Relaxed surfaces of ZrNb8 (P-31m)

Miller indices refer to the conventional cell with roughly a = 8.1 Å, c = 2.9 Å. A slab's termination, or an adsorbate's site, needn't be the most stable one. Unless it was free, the lattice is the bulk crystal's, which may come from another functional.

A (10-10) slab (16 Nb and 2 Zr atoms), relaxed in r2SCAN with the first 6 atoms held:
18
Lattice="2.9324 0 0 0 8.1007 0 0 0 26.6923" pbc="T T F"
Nb 1.909 2.664 12.114
Nb 1.023 5.437 12.114
Nb 0 0 12.177
Nb 1.023 1.278 14.515
Zr 0 4.05 14.515
Nb 1.909 6.823 14.515
Zr 0 0 7.499
Nb 1.882 2.819 7.636
Nb 1.05 5.282 7.636
Nb 1.006 1.369 9.842
Nb 1.927 6.732 9.842
Nb 0 4.05 9.874
Nb 0 0 16.88
Nb 1.92 2.674 16.914
Nb 1.012 5.427 16.914
Nb 0.985 1.374 19.06
Nb 0 4.05 19.08
Nb 1.948 6.727 19.06

A (2-1-11) slab (40 Nb and 5 Zr atoms), relaxed in r2SCAN:
45
Lattice="8.6151 0 0 -2.8103 8.1438 0 0 0 24.66" pbc="T T F"
Zr 1.958 2.747 7.438
Nb 3.031 0.05 7.718
Nb 5.906 0.138 7.705
Nb 0.119 0.168 7.745
Nb -0.941 2.882 7.718
Nb -1.796 5.628 7.705
Nb 4.094 5.744 7.68
Nb 5.046 2.876 7.759
Nb 1.073 5.708 7.759
Zr 3.003 4.213 9.828
Nb 3.966 1.476 9.931
Nb 0.102 4.231 9.931
Nb 1.089 1.528 9.988
Nb 6.827 1.526 9.992
Nb 5.945 4.26 9.999
Nb -0.784 6.952 9.992
Nb 2.088 7.009 9.999
Nb 4.984 6.993 9.967
Nb 0.148 0.208 12.302
Nb 2.982 0.181 12.33
Nb 4.927 2.81 12.296
Nb -0.802 2.878 12.33
Nb 1.049 5.574 12.296
Zr 3.993 5.601 12.33
Nb 5.868 0.249 12.364
Nb 2.032 2.851 12.358
Nb -1.679 5.629 12.364
Nb 1.091 1.531 14.672
Nb 3.968 1.533 14.668
Nb 6.829 1.583 14.729
Nb 3.001 4.21 14.693
Nb 5.897 4.194 14.661
Nb 0.154 4.251 14.668
Nb 2.041 6.943 14.661
Nb -0.732 6.972 14.729
Zr 4.982 6.99 14.832
Nb 3.122 0.177 16.942
Nb 5.75 0.183 16.901
Nb 2.061 2.891 16.915
Nb -0.851 3.009 16.942
Nb -1.703 5.495 16.901
Nb 4.89 2.921 16.955
Nb 3.891 5.459 16.979
Nb 1.166 5.575 16.955
Zr 0.222 0.312 17.222

A (11-20) slab (24 Nb and 3 Zr atoms), relaxed in r2SCAN:
27
Lattice="2.9324 0 0 0 14.0308 0 0 0 28.4287" pbc="T T F"
Nb 1.792 9.266 7.88
Nb 0.938 11.468 8.939
Nb 0.918 7.017 9.04
Zr 0.05 0.013 10.023
Nb 0.032 4.695 10.223
Nb 2.861 9.324 10.354
Nb 1.929 2.394 11.501
Nb 1.888 6.972 11.566
Nb 1.894 11.766 11.552
Nb 1.009 0.106 12.822
Nb 1.011 4.581 12.81
Nb 0.979 9.491 12.934
Nb 0 2.328 14.214
Zr 0 7.016 14.214
Nb 0 11.854 14.214
Nb 1.954 9.491 15.495
Nb 1.923 0.106 15.607
Nb 1.922 4.581 15.618
Nb 1.004 2.394 16.928
Nb 1.045 6.972 16.862
Nb 1.038 11.766 16.876
Nb 0.071 9.324 18.075
Nb 2.901 4.695 18.206
Zr 2.882 0.013 18.406
Nb 2.015 7.017 19.389
Nb 1.994 11.468 19.489
Nb 1.141 9.266 20.549

A (10-11) slab (32 Nb and 4 Zr atoms), relaxed in r2SCAN:
36
Lattice="8.1007 0 0 4.0503 7.6036 0 0 0 25.0048" pbc="T T F"
Nb 4.071 3.419 7.846
Nb 5.259 0.937 7.88
Nb 10.855 5.952 7.872
Zr 8.089 1.146 8.214
Nb 6.63 3.783 8.55
Nb 5.384 6.203 8.528
Nb 9.461 4.204 9.318
Nb 2.711 1.583 9.407
Nb 8.089 6.658 9.386
Nb 5.359 1.932 10.324
Nb 4.038 4.463 10.325
Nb 10.81 7.014 10.312
Zr 8.148 2.351 11.055
Nb 5.431 7.356 11.113
Nb 6.738 4.92 11.16
Nb 4.034 0.122 12.097
Nb 2.714 2.685 12.133
Nb 9.438 5.222 12.067
Nb 6.763 0.432 12.938
Nb 5.386 2.969 12.872
Nb 4.066 5.533 12.908
Nb 1.362 0.734 13.845
Zr 8.053 3.304 13.949
Nb 6.72 5.902 13.892
Nb 4.063 1.191 14.68
Nb 2.742 3.723 14.681
Nb 9.441 6.244 14.693
Nb 5.39 4.071 15.598
Nb 4.062 6.6 15.619
Nb 6.74 1.451 15.687
Nb 1.471 1.871 16.455
Nb 6.767 7.055 16.477
Zr 8.112 4.508 16.791
Nb 2.842 4.718 17.124
Nb 9.397 7.307 17.133
Nb 4.03 2.236 17.159

A (21-30) slab (64 Nb and 8 Zr atoms), relaxed in r2SCAN:
72
Lattice="2.9324 0 0 0 42.8647 0 0 0 25.6063" pbc="T T F"
Nb 1.101 14.72 7.812
Nb 1.057 36.094 7.764
Zr 2.881 42.82 7.814
Nb 1.23 10.073 8.409
Nb 1.14 31.448 8.422
Nb 0.072 38.392 8.492
Nb 0.101 17.075 8.605
Nb 1.85 2.48 8.657
Nb 1.873 23.855 8.776
Nb 0.111 12.438 9.217
Nb 0.051 33.789 9.235
Nb 1.052 4.794 9.299
Nb 0.97 26.18 9.298
Nb 2.07 19.446 9.426
Nb 1.902 40.848 9.489
Zr 0.074 7.64 9.778
Zr 0.052 28.999 9.803
Nb 1.948 36.303 10.148
Nb 1.997 14.923 10.194
Nb 0.942 0.513 10.448
Nb 0.962 21.927 10.381
Nb 2.058 10.272 10.835
Nb 1.997 31.659 10.857
Nb 1.027 38.905 11.109
Nb 2.909 3.032 11.234
Nb 1.078 17.522 11.165
Nb 2.911 24.442 11.23
Nb 1.991 5.584 11.777
Nb 1.95 27.025 11.797
Nb 1.083 12.732 11.856
Nb 1.026 34.118 11.852
Nb 0.051 20.015 12.095
Nb 2.915 41.413 12.189
Nb 1.075 8.11 12.545
Nb 1.015 29.54 12.546
Zr 0.027 15.325 12.836
Zr 2.905 36.725 12.77
Nb 1.858 1.075 13.061
Nb 1.917 22.51 13.061
Nb 0.017 10.637 13.417
Nb 2.882 32.035 13.511
Nb 0.942 3.601 13.829
Nb 1.906 17.932 13.754
Nb 0.982 25.025 13.809
Nb 1.85 39.318 13.75
Nb 0.023 6.154 14.372
Nb 0.022 27.608 14.377
Nb 1.854 34.528 14.442
Nb 1.905 13.145 14.498
Nb 0.936 20.391 14.75
Nb 0.875 41.778 14.771
Nb 1.991 8.672 15.158
Nb 1.971 30.123 15.226
Nb 0.936 37.127 15.412
Nb 0.984 15.747 15.458
Zr 2.858 1.546 15.828
Zr 2.881 23.051 15.803
Nb 1.03 11.202 16.117
Nb 0.862 32.604 16.18
Nb 1.88 4.391 16.308
Nb 1.963 25.869 16.308
Nb 2.881 18.261 16.371
Nb 2.821 39.612 16.389
Nb 1.059 28.195 16.83
Nb 1.082 6.705 16.95
Nb 2.831 34.975 17.001
Nb 2.861 13.658 17.114
Nb 1.793 20.602 17.184
Nb 1.702 41.977 17.197
Zr 0.052 9.23 17.792
Nb 1.875 15.956 17.842
Nb 1.832 37.33 17.794

A (3-1-21) slab (96 Nb and 12 Zr atoms), relaxed in r2SCAN:
108
Lattice="8.6151 0 0 -3.6244 19.6706 0 0 0 26.8267" pbc="T T F"
Zr 4.959 19.416 7.504
Nb -0.588 19.636 7.801
Nb 2.053 19.651 7.809
Nb 0.222 17.109 8.328
Nb -2.627 17.03 8.353
Nb 3.074 17.138 8.35
Nb -0.829 7.241 8.493
Nb 2.075 7.162 8.472
Nb 4.965 7.267 8.503
Nb 3.077 4.808 8.838
Nb 5.875 4.713 8.914
Nb 0.089 4.861 8.932
Nb 1.17 14.643 8.9
Nb 3.936 14.551 8.923
Nb -1.817 14.59 8.959
Zr 1.013 1.983 9.193
Zr -1.007 11.66 9.2
Nb 3.999 2.036 9.469
Nb 6.706 1.974 9.455
Nb 4.739 11.904 9.492
Nb 2.125 11.914 9.579
Nb 3.038 9.204 10.139
Nb 0.184 9.128 10.207
Nb 5.919 9.237 10.184
Nb -1.657 19.007 10.171
Nb 4.075 19.058 10.221
Nb 1.21 19.02 10.253
Nb 4.034 6.6 10.839
Nb 2.139 16.403 10.839
Nb 4.987 16.388 10.849
Nb 1.117 6.594 10.91
Nb 6.863 6.554 10.908
Nb -0.759 16.412 10.854
Zr 2.032 3.812 11.342
Zr 0.109 13.602 11.299
Nb 7.723 3.848 11.381
Nb 4.975 3.899 11.434
Nb 5.839 13.701 11.392
Nb 3.074 13.753 11.454
Nb 1.129 10.997 12.044
Nb 2.932 1.197 12.102
Nb 0.062 1.258 12.097
Nb 5.811 1.262 12.129
Nb -1.786 11.062 12.075
Nb 3.962 11.074 12.073
Nb -0.825 8.472 12.84
Nb 2.067 8.529 12.799
Nb 4.964 8.516 12.785
Nb -2.656 18.309 12.773
Nb 3.142 18.346 12.771
Nb 0.213 18.356 12.797
Nb 0.106 5.772 13.402
Zr 3.083 5.831 13.411
Nb 5.987 5.843 13.436
Nb -1.81 15.587 13.391
Zr 1.094 15.6 13.416
Nb 4.071 15.659 13.425
Nb 3.964 3.074 14.03
Nb -0.787 12.915 14.042
Nb 2.11 12.901 14.028
Nb 5.001 12.958 13.987
Nb 1.034 3.084 14.055
Nb 6.833 3.122 14.054
Nb 1.99 0.498 14.698
Nb 7.739 0.502 14.729
Nb 4.869 0.562 14.725
Nb 0.215 10.357 14.754
Nb 3.047 10.434 14.782
Nb 5.962 10.369 14.751
Nb 1.103 7.677 15.373
Nb 6.952 7.73 15.434
Nb -0.799 17.532 15.393
Nb 5.069 17.582 15.446
Zr 4.068 7.828 15.528
Zr 2.144 17.618 15.485
Nb 3.06 14.837 15.917
Nb -2.686 14.876 15.919
Nb -0.811 5.043 15.977
Nb 2.038 5.027 15.987
Nb 4.935 5.019 15.973
Nb 0.142 14.831 15.988
Nb 0.101 2.372 16.606
Nb 2.966 2.411 16.574
Nb -1.742 12.194 16.643
Nb 3.993 12.302 16.62
Nb 5.834 2.423 16.655
Nb 1.139 12.227 16.688
Nb 2.052 9.517 17.248
Nb -0.563 9.526 17.335
Nb 0.177 19.394 17.358
Nb -2.529 19.456 17.371
Zr 5.184 9.77 17.626
Zr 3.163 19.448 17.633
Nb 3.007 6.787 17.926
Nb 5.994 6.84 17.867
Nb 0.241 6.879 17.904
Nb 4.087 16.57 17.894
Nb -1.698 16.717 17.912
Nb 1.1 16.623 17.989
Nb -0.789 14.164 18.324
Nb 5.006 14.189 18.334
Nb 2.101 14.268 18.354
Nb 1.102 4.292 18.477
Nb 3.954 4.322 18.499
Nb 6.804 4.401 18.474
Nb 2.123 1.779 19.017
Nb 4.764 1.794 19.026
Zr 7.833 2.014 19.323
